Relaxed structures from a DFT study of Ni(CH3NC(CH2)NCH3) adsorbed on Si-terminated NiSi2(111)

They can include metastable forms and reference structures, such as a clean host or a free molecule. Learned potentials proposed many of the starting structures, and made any amorphous part.

A slab (C4H8N2Ni37Si72), relaxed in rev-vdW-DF2 with the first 54 atoms held:
123
Lattice="11.5344 0 0 -5.7672 9.9891 0 0 0 30" pbc="T T F"
Si 0 2.22 6
Si 3.845 2.22 6
Si 7.69 2.22 6
Si -1.922 5.55 6
Si 1.922 5.55 6
Si 5.767 5.55 6
Si -3.845 8.879 6
Si 0 8.879 6
Si 3.845 8.879 6
Ni 1.922 1.11 6.785
Ni 5.767 1.11 6.785
Ni 9.612 1.11 6.785
Ni 0 4.44 6.785
Ni 3.845 4.44 6.785
Ni 7.69 4.44 6.785
Ni -1.922 7.769 6.785
Ni 1.922 7.769 6.785
Ni 5.767 7.769 6.785
Si 0 0 7.57
Si 3.845 0 7.57
Si 7.69 0 7.57
Si -1.922 3.33 7.57
Si 1.922 3.33 7.57
Si 5.767 3.33 7.57
Si -3.845 6.659 7.57
Si 0 6.659 7.57
Si 3.845 6.659 7.57
Si 1.922 1.11 9.139
Si 5.767 1.11 9.139
Si 9.612 1.11 9.139
Si 0 4.44 9.139
Si 3.845 4.44 9.139
Si 7.69 4.44 9.139
Si -1.922 7.769 9.139
Si 1.922 7.769 9.139
Si 5.767 7.769 9.139
Ni 0 0 9.924
Ni 3.845 0 9.924
Ni 7.69 0 9.924
Ni -1.922 3.33 9.924
Ni 1.922 3.33 9.924
Ni 5.767 3.33 9.924
Ni -3.845 6.659 9.924
Ni 0 6.659 9.924
Ni 3.845 6.659 9.924
Si 0 2.22 10.709
Si 3.845 2.22 10.709
Si 7.69 2.22 10.709
Si -1.922 5.55 10.709
Si 1.922 5.55 10.709
Si 5.767 5.55 10.709
Si -3.845 8.879 10.709
Si 0 8.879 10.709
Si 3.845 8.879 10.709
Si -1.89 3.31 12.276
Si 1.949 3.325 12.281
Si 5.806 3.309 12.285
Si -3.822 6.635 12.273
Si 0.037 6.64 12.277
Si 3.869 6.639 12.278
Si -5.763 9.983 12.266
Si -1.884 9.978 12.274
Si 1.969 9.959 12.278
Ni -1.89 5.524 13.049
Ni -3.842 8.876 12.99
Ni 0.027 2.209 13.078
Ni 3.876 2.205 13.057
Ni 7.739 2.184 13.067
Ni 1.948 5.537 13.074
Ni 5.797 5.533 13.06
Ni 3.886 8.844 13.111
Ni 0.047 8.863 13.051
Si 1.95 1.096 13.842
Si 7.726 4.416 13.839
Si -1.901 7.755 13.762
Si 5.811 1.087 13.854
Si 9.658 1.077 13.898
Si 0.031 4.434 13.884
Si 3.875 4.434 13.858
Si 1.954 7.742 13.909
Si 5.811 7.731 13.911
Si -3.812 8.866 15.283
Si 3.914 2.205 15.427
Si 7.779 2.164 15.448
Si 0.049 2.209 15.467
Si -1.871 5.545 15.467
Si 1.981 5.521 15.487
Si 5.835 5.517 15.469
Si 0.086 8.835 15.455
Si 3.92 8.819 15.515
Ni -1.886 7.787 15.989
Ni 1.967 1.108 16.14
Ni 7.748 4.383 16.119
Ni 9.701 1.05 16.229
Ni 5.858 1.085 16.163
Ni 0.048 4.448 16.197
Ni 3.91 4.404 16.161
Ni 1.966 7.713 16.239
Ni 5.865 7.713 16.238
Si 3.924 0.015 16.763
Si -1.853 3.299 16.874
Si 1.967 3.331 16.907
Si 5.836 3.303 16.881
Si 3.909 6.614 16.945
Si 1.981 9.941 16.925
Si -5.689 9.955 17.024
Si -3.678 6.544 17.097
Si -0.074 6.688 17.076
Ni -3.693 8.889 17.549
N -2.956 6.198 18.681
H 7.644 4.384 19.136
C -0.611 6.802 19.065
C -2.044 7.181 19.091
N -2.508 8.412 19.17
H -0.701 9.61 19.181
H -0.415 5.786 19.433
C 8.436 5.027 19.541
H -2.177 4.419 19.594
H 0.071 7.511 19.552
H 3.588 0.39 19.81
C -1.629 9.432 19.755
H 8.154 5.336 20.561
H -1.343 9.131 20.776

A slab (C4H8N2Ni37Si72, net moment 0.6 μB), relaxed in rev-vdW-DF2 with the first 54 atoms held:
123
Lattice="11.5344 0 0 -5.7672 9.9891 0 0 0 30" pbc="T T F"
Si 0 2.22 6
Si 3.845 2.22 6
Si 7.69 2.22 6
Si -1.922 5.55 6
Si 1.922 5.55 6
Si 5.767 5.55 6
Si -3.845 8.879 6
Si 0 8.879 6
Si 3.845 8.879 6
Ni 1.922 1.11 6.785
Ni 5.767 1.11 6.785
Ni 9.612 1.11 6.785
Ni 0 4.44 6.785
Ni 3.845 4.44 6.785
Ni 7.69 4.44 6.785
Ni -1.922 7.769 6.785
Ni 1.922 7.769 6.785
Ni 5.767 7.769 6.785
Si 0 0 7.57
Si 3.845 0 7.57
Si 7.69 0 7.57
Si -1.922 3.33 7.57
Si 1.922 3.33 7.57
Si 5.767 3.33 7.57
Si -3.845 6.659 7.57
Si 0 6.659 7.57
Si 3.845 6.659 7.57
Si 1.922 1.11 9.139
Si 5.767 1.11 9.139
Si 9.612 1.11 9.139
Si 0 4.44 9.139
Si 3.845 4.44 9.139
Si 7.69 4.44 9.139
Si -1.922 7.769 9.139
Si 1.922 7.769 9.139
Si 5.767 7.769 9.139
Ni 0 0 9.924
Ni 3.845 0 9.924
Ni 7.69 0 9.924
Ni -1.922 3.33 9.924
Ni 1.922 3.33 9.924
Ni 5.767 3.33 9.924
Ni -3.845 6.659 9.924
Ni 0 6.659 9.924
Ni 3.845 6.659 9.924
Si 0 2.22 10.709
Si 3.845 2.22 10.709
Si 7.69 2.22 10.709
Si -1.922 5.55 10.709
Si 1.922 5.55 10.709
Si 5.767 5.55 10.709
Si -3.845 8.879 10.709
Si 0 8.879 10.709
Si 3.845 8.879 10.709
Si -1.89 3.313 12.28
Si 1.942 3.319 12.264
Si 5.809 3.317 12.264
Si -3.807 6.64 12.28
Si 0.029 6.642 12.279
Si 3.878 6.651 12.277
Si -5.738 9.969 12.274
Si -1.891 9.959 12.269
Si 1.958 9.969 12.274
Ni 3.876 2.203 13.001
Ni 0.04 2.198 13.07
Ni 7.719 2.201 13.07
Ni -1.885 5.53 13.091
Ni 1.958 5.532 13.063
Ni 5.804 5.529 13.062
Ni -3.811 8.858 13.059
Ni 0.035 8.861 13.058
Ni 3.879 8.864 13.069
Si 3.882 4.417 13.841
Si 1.962 1.078 13.868
Si 5.801 1.079 13.865
Si 9.649 1.091 13.861
Si 0.042 4.416 13.882
Si 7.726 4.418 13.882
Si -1.885 7.765 13.882
Si 1.954 7.755 13.858
Si 5.808 7.755 13.857
Si 3.9 2.179 15.267
Si 1.975 5.517 15.443
Si 5.828 5.514 15.444
Si 0.065 2.189 15.457
Si 7.737 2.189 15.455
Si -1.865 5.533 15.475
Si -3.777 8.86 15.477
Si 0.048 8.856 15.472
Si 3.904 8.857 15.456
Ni 3.901 4.404 16.131
Ni 1.982 1.077 16.162
Ni 5.822 1.074 16.16
Ni 9.668 1.084 16.165
Ni 0.056 4.414 16.202
Ni 7.749 4.413 16.204
Ni 1.987 7.738 16.157
Ni 5.819 7.737 16.155
Ni -1.864 7.764 16.186
Si -1.866 3.292 16.896
Si 1.954 3.316 16.932
Si 5.848 3.316 16.931
Si -3.798 6.646 16.89
Si 0.067 6.647 16.894
Si 3.9 6.629 16.882
Si -5.701 9.962 16.916
Si 1.966 9.962 16.909
Si -1.868 9.88 17.298
Ni 3.902 2.198 17.503
H -1.867 7.53 18.896
N -1.877 9.617 19.055
N 3.894 1.956 19.361
H 3.902 4.029 19.609
C -1.879 8.296 19.678
C 3.886 0.723 19.937
C 3.892 3.123 20.228
H -2.783 8.146 20.292
H -0.988 8.155 20.312
H 4.781 3.144 20.884
H 2.991 3.153 20.866
C 3.873 0.542 21.31
H -1.904 9.547 21.764
H 3.87 1.395 21.979

A slab (C4H8N2Ni37Si72), relaxed in rev-vdW-DF2 with the first 54 atoms held:
123
Lattice="11.5344 0 0 -5.7672 9.9891 0 0 0 30" pbc="T T F"
Si 0 2.22 6
Si 3.845 2.22 6
Si 7.69 2.22 6
Si -1.922 5.55 6
Si 1.922 5.55 6
Si 5.767 5.55 6
Si -3.845 8.879 6
Si 0 8.879 6
Si 3.845 8.879 6
Ni 1.922 1.11 6.785
Ni 5.767 1.11 6.785
Ni 9.612 1.11 6.785
Ni 0 4.44 6.785
Ni 3.845 4.44 6.785
Ni 7.69 4.44 6.785
Ni -1.922 7.769 6.785
Ni 1.922 7.769 6.785
Ni 5.767 7.769 6.785
Si 0 0 7.57
Si 3.845 0 7.57
Si 7.69 0 7.57
Si -1.922 3.33 7.57
Si 1.922 3.33 7.57
Si 5.767 3.33 7.57
Si -3.845 6.659 7.57
Si 0 6.659 7.57
Si 3.845 6.659 7.57
Si 1.922 1.11 9.139
Si 5.767 1.11 9.139
Si 9.612 1.11 9.139
Si 0 4.44 9.139
Si 3.845 4.44 9.139
Si 7.69 4.44 9.139
Si -1.922 7.769 9.139
Si 1.922 7.769 9.139
Si 5.767 7.769 9.139
Ni 0 0 9.924
Ni 3.845 0 9.924
Ni 7.69 0 9.924
Ni -1.922 3.33 9.924
Ni 1.922 3.33 9.924
Ni 5.767 3.33 9.924
Ni -3.845 6.659 9.924
Ni 0 6.659 9.924
Ni 3.845 6.659 9.924
Si 0 2.22 10.709
Si 3.845 2.22 10.709
Si 7.69 2.22 10.709
Si -1.922 5.55 10.709
Si 1.922 5.55 10.709
Si 5.767 5.55 10.709
Si -3.845 8.879 10.709
Si 0 8.879 10.709
Si 3.845 8.879 10.709
Si -1.891 3.308 12.283
Si 1.953 3.303 12.281
Si 5.801 3.3 12.267
Si -3.802 6.665 12.263
Si 0.028 6.654 12.285
Si 3.865 6.651 12.264
Si -5.729 9.959 12.272
Si -1.894 9.97 12.288
Si 1.949 9.97 12.287
Ni 0.034 2.174 13.043
Ni 5.807 5.547 12.973
Ni 3.879 2.2 13.071
Ni 7.722 2.2 13.073
Ni -1.898 5.546 13.053
Ni 1.954 5.533 13.064
Ni -3.811 8.863 13.128
Ni 0.028 8.862 13.087
Ni 3.886 8.855 13.057
Si 0.025 4.407 13.773
Si 3.892 4.428 13.819
Si 7.723 4.428 13.826
Si 1.958 1.105 13.911
Si 5.798 1.091 13.885
Si 9.65 1.071 13.857
Si -1.881 7.748 13.922
Si 1.968 7.753 13.858
Si 5.791 7.751 13.909
Si 5.833 5.533 15.229
Si 0.03 2.162 15.43
Si 3.907 2.192 15.476
Si 7.741 2.19 15.46
Si -1.884 5.539 15.456
Si 1.986 5.52 15.463
Si 3.898 8.825 15.466
Si -3.791 8.861 15.527
Si 0.053 8.855 15.489
Ni 0.023 4.383 16.02
Ni 3.923 4.415 16.089
Ni 7.747 4.417 16.124
Ni 1.99 7.732 16.144
Ni 1.971 1.132 16.248
Ni 5.823 1.08 16.213
Ni 9.654 1.062 16.162
Ni 5.808 7.75 16.238
Ni -1.855 7.742 16.26
Si -1.85 3.303 16.873
Si 5.823 3.28 16.926
Si 0.097 6.557 16.933
Si 1.978 9.94 16.895
Si -5.727 9.982 16.918
Si -1.877 9.977 16.947
Si 1.913 3.418 16.955
Si -3.76 6.64 16.991
Si 3.773 6.506 17.218
Ni 5.835 5.505 17.409
N 2.066 4.12 18.642
C 0.457 6.004 18.842
C 1.818 5.473 18.854
N 2.891 6.303 18.925
H -0.312 5.268 19.104
H 4.142 3.943 19.229
H 2.092 8.292 19.235
H 3.156 2.453 19.282
H 0.349 6.924 19.428
C 3.144 3.539 19.464
C 2.782 7.557 19.683
H 3.78 8.018 19.724
H 2.922 3.717 20.527
H 2.459 7.33 20.711

A slab (C4H8N2Ni37Si72), relaxed in rev-vdW-DF2 with the first 54 atoms held:
123
Lattice="11.5344 0 0 -5.7672 9.9891 0 0 0 30" pbc="T T F"
Si 0 2.22 6
Si 3.845 2.22 6
Si 7.69 2.22 6
Si -1.922 5.55 6
Si 1.922 5.55 6
Si 5.767 5.55 6
Si -3.845 8.879 6
Si 0 8.879 6
Si 3.845 8.879 6
Ni 1.922 1.11 6.785
Ni 5.767 1.11 6.785
Ni 9.612 1.11 6.785
Ni 0 4.44 6.785
Ni 3.845 4.44 6.785
Ni 7.69 4.44 6.785
Ni -1.922 7.769 6.785
Ni 1.922 7.769 6.785
Ni 5.767 7.769 6.785
Si 0 0 7.57
Si 3.845 0 7.57
Si 7.69 0 7.57
Si -1.922 3.33 7.57
Si 1.922 3.33 7.57
Si 5.767 3.33 7.57
Si -3.845 6.659 7.57
Si 0 6.659 7.57
Si 3.845 6.659 7.57
Si 1.922 1.11 9.139
Si 5.767 1.11 9.139
Si 9.612 1.11 9.139
Si 0 4.44 9.139
Si 3.845 4.44 9.139
Si 7.69 4.44 9.139
Si -1.922 7.769 9.139
Si 1.922 7.769 9.139
Si 5.767 7.769 9.139
Ni 0 0 9.924
Ni 3.845 0 9.924
Ni 7.69 0 9.924
Ni -1.922 3.33 9.924
Ni 1.922 3.33 9.924
Ni 5.767 3.33 9.924
Ni -3.845 6.659 9.924
Ni 0 6.659 9.924
Ni 3.845 6.659 9.924
Si 0 2.22 10.709
Si 3.845 2.22 10.709
Si 7.69 2.22 10.709
Si -1.922 5.55 10.709
Si 1.922 5.55 10.709
Si 5.767 5.55 10.709
Si -3.845 8.879 10.709
Si 0 8.879 10.709
Si 3.845 8.879 10.709
Si -1.891 3.308 12.274
Si 1.949 3.313 12.275
Si 5.795 3.314 12.28
Si -3.816 6.636 12.277
Si 0.035 6.639 12.277
Si 3.872 6.644 12.275
Si -5.744 9.976 12.265
Si -1.888 9.976 12.277
Si 1.957 9.973 12.274
Ni -3.82 8.865 13.03
Ni 0.028 2.197 13.071
Ni 3.867 2.197 13.058
Ni 7.725 2.199 13.065
Ni -1.888 5.522 13.064
Ni 1.953 5.532 13.064
Ni 5.798 5.542 13.058
Ni 0.041 8.864 13.064
Ni 3.879 8.867 13.071
Si 5.799 1.094 13.848
Si 3.882 4.418 13.841
Si 7.72 4.42 13.848
Si -1.884 7.747 13.798
Si 1.952 1.085 13.858
Si 9.64 1.094 13.877
Si 0.043 4.417 13.85
Si 1.964 7.743 13.85
Si 5.804 7.756 13.859
Si 3.899 2.214 15.44
Si 7.746 2.188 15.449
Si -1.835 5.487 15.445
Si 5.8 5.506 15.44
Si -3.777 8.84 15.36
Si 0.098 8.835 15.444
Si 0.051 2.182 15.458
Si 2.016 5.496 15.457
Si 3.903 8.854 15.457
Ni 5.831 1.079 16.145
Ni 7.749 4.4 16.146
Ni -1.858 7.732 16.064
Ni 1.984 1.068 16.156
Ni 9.642 1.093 16.203
Ni 0.082 4.396 16.155
Ni 3.919 4.397 16.161
Ni 2.002 7.72 16.155
Ni 5.835 7.738 16.156
Si -3.77 6.585 16.828
Si -1.82 9.962 16.827
Si -1.857 3.321 16.939
Si 1.988 3.288 16.925
Si 5.838 3.289 16.912
Si 0.084 6.611 16.902
Si 3.914 6.623 16.925
Si 1.962 9.937 16.939
Si 11.466 0.04 16.988
Ni -4.053 9.001 17.685
C -1.91 7.763 18.16
N -3.228 7.144 18.434
N -2.033 9.214 18.433
C -0.653 7.038 18.633
H -0.867 6.129 19.217
H 0.027 7.678 19.216
H 3.825 0.872 19.714
H 6.925 6.248 19.719
C -3.551 6.548 19.731
C -1.679 9.793 19.729
H -2.941 5.649 19.928
H -0.596 9.709 19.929
H -3.401 7.27 20.547
H -2.234 9.308 20.546

A slab (C4H8N2Ni37Si72), relaxed in rev-vdW-DF2 with the first 54 atoms held:
123
Lattice="11.5344 0 0 -5.7672 9.9891 0 0 0 30" pbc="T T F"
Si 0 2.22 6
Si 3.845 2.22 6
Si 7.69 2.22 6
Si -1.922 5.55 6
Si 1.922 5.55 6
Si 5.767 5.55 6
Si -3.845 8.879 6
Si 0 8.879 6
Si 3.845 8.879 6
Ni 1.922 1.11 6.785
Ni 5.767 1.11 6.785
Ni 9.612 1.11 6.785
Ni 0 4.44 6.785
Ni 3.845 4.44 6.785
Ni 7.69 4.44 6.785
Ni -1.922 7.769 6.785
Ni 1.922 7.769 6.785
Ni 5.767 7.769 6.785
Si 0 0 7.57
Si 3.845 0 7.57
Si 7.69 0 7.57
Si -1.922 3.33 7.57
Si 1.922 3.33 7.57
Si 5.767 3.33 7.57
Si -3.845 6.659 7.57
Si 0 6.659 7.57
Si 3.845 6.659 7.57
Si 1.922 1.11 9.139
Si 5.767 1.11 9.139
Si 9.612 1.11 9.139
Si 0 4.44 9.139
Si 3.845 4.44 9.139
Si 7.69 4.44 9.139
Si -1.922 7.769 9.139
Si 1.922 7.769 9.139
Si 5.767 7.769 9.139
Ni 0 0 9.924
Ni 3.845 0 9.924
Ni 7.69 0 9.924
Ni -1.922 3.33 9.924
Ni 1.922 3.33 9.924
Ni 5.767 3.33 9.924
Ni -3.845 6.659 9.924
Ni 0 6.659 9.924
Ni 3.845 6.659 9.924
Si 0 2.22 10.709
Si 3.845 2.22 10.709
Si 7.69 2.22 10.709
Si -1.922 5.55 10.709
Si 1.922 5.55 10.709
Si 5.767 5.55 10.709
Si -3.845 8.879 10.709
Si 0 8.879 10.709
Si 3.845 8.879 10.709
Si -1.878 3.31 12.281
Si 1.948 3.307 12.277
Si 5.8 3.303 12.274
Si 0.028 6.642 12.274
Si -3.793 6.658 12.267
Si 3.871 6.653 12.273
Si -5.733 9.978 12.279
Si -1.909 9.964 12.277
Si 1.947 9.967 12.285
Ni 1.948 5.532 13.05
Ni 5.822 5.551 12.99
Ni 0.043 2.202 13.075
Ni 3.872 2.187 13.05
Ni 7.727 2.201 13.058
Ni -1.879 5.533 13.078
Ni -3.826 8.861 13.111
Ni 0.013 8.855 13.065
Ni 3.883 8.864 13.059
Si 3.889 4.427 13.762
Si 7.732 4.425 13.839
Si 1.955 7.75 13.835
Si 1.954 1.095 13.909
Si 5.797 1.085 13.851
Si 9.662 1.087 13.86
Si 0.048 4.415 13.886
Si -1.901 7.746 13.899
Si 5.785 7.75 13.91
Si 5.846 5.526 15.283
Si 7.753 2.165 15.428
Si 0.013 8.829 15.446
Si 0.058 2.183 15.491
Si 3.872 2.167 15.452
Si -1.849 5.512 15.466
Si 2.001 5.506 15.468
Si -3.829 8.841 15.515
Si 3.89 8.836 15.469
Ni 3.949 4.397 15.989
Ni 7.774 4.399 16.138
Ni 1.952 7.747 16.114
Ni 5.81 1.044 16.16
Ni 1.963 1.097 16.237
Ni 9.661 1.071 16.164
Ni 0.093 4.394 16.2
Ni -1.911 7.721 16.23
Ni 5.777 7.709 16.238
Si 5.844 3.254 16.759
Si -1.84 3.291 16.904
Si 0.043 6.615 16.874
Si 1.97 9.942 16.88
Si -5.733 9.953 16.944
Si -1.886 9.962 16.923
Si -3.807 6.607 17.022
Si 2.091 3.377 17.077
Si 3.765 6.568 17.097
Ni 5.8 5.412 17.547
N 3.097 6.116 18.677
C 2.453 3.783 19.067
C 3.496 4.835 19.092
H 1.989 7.83 19.129
H 4.934 2.461 19.18
N 4.794 4.624 19.173
H 1.474 4.12 19.437
C 2.156 6.825 19.538
H 2.728 2.839 19.553
H 1.17 6.328 19.599
C 5.237 3.353 19.757
H 6.332 3.358 19.82
H 2.568 6.922 20.556
H 4.827 3.252 20.776
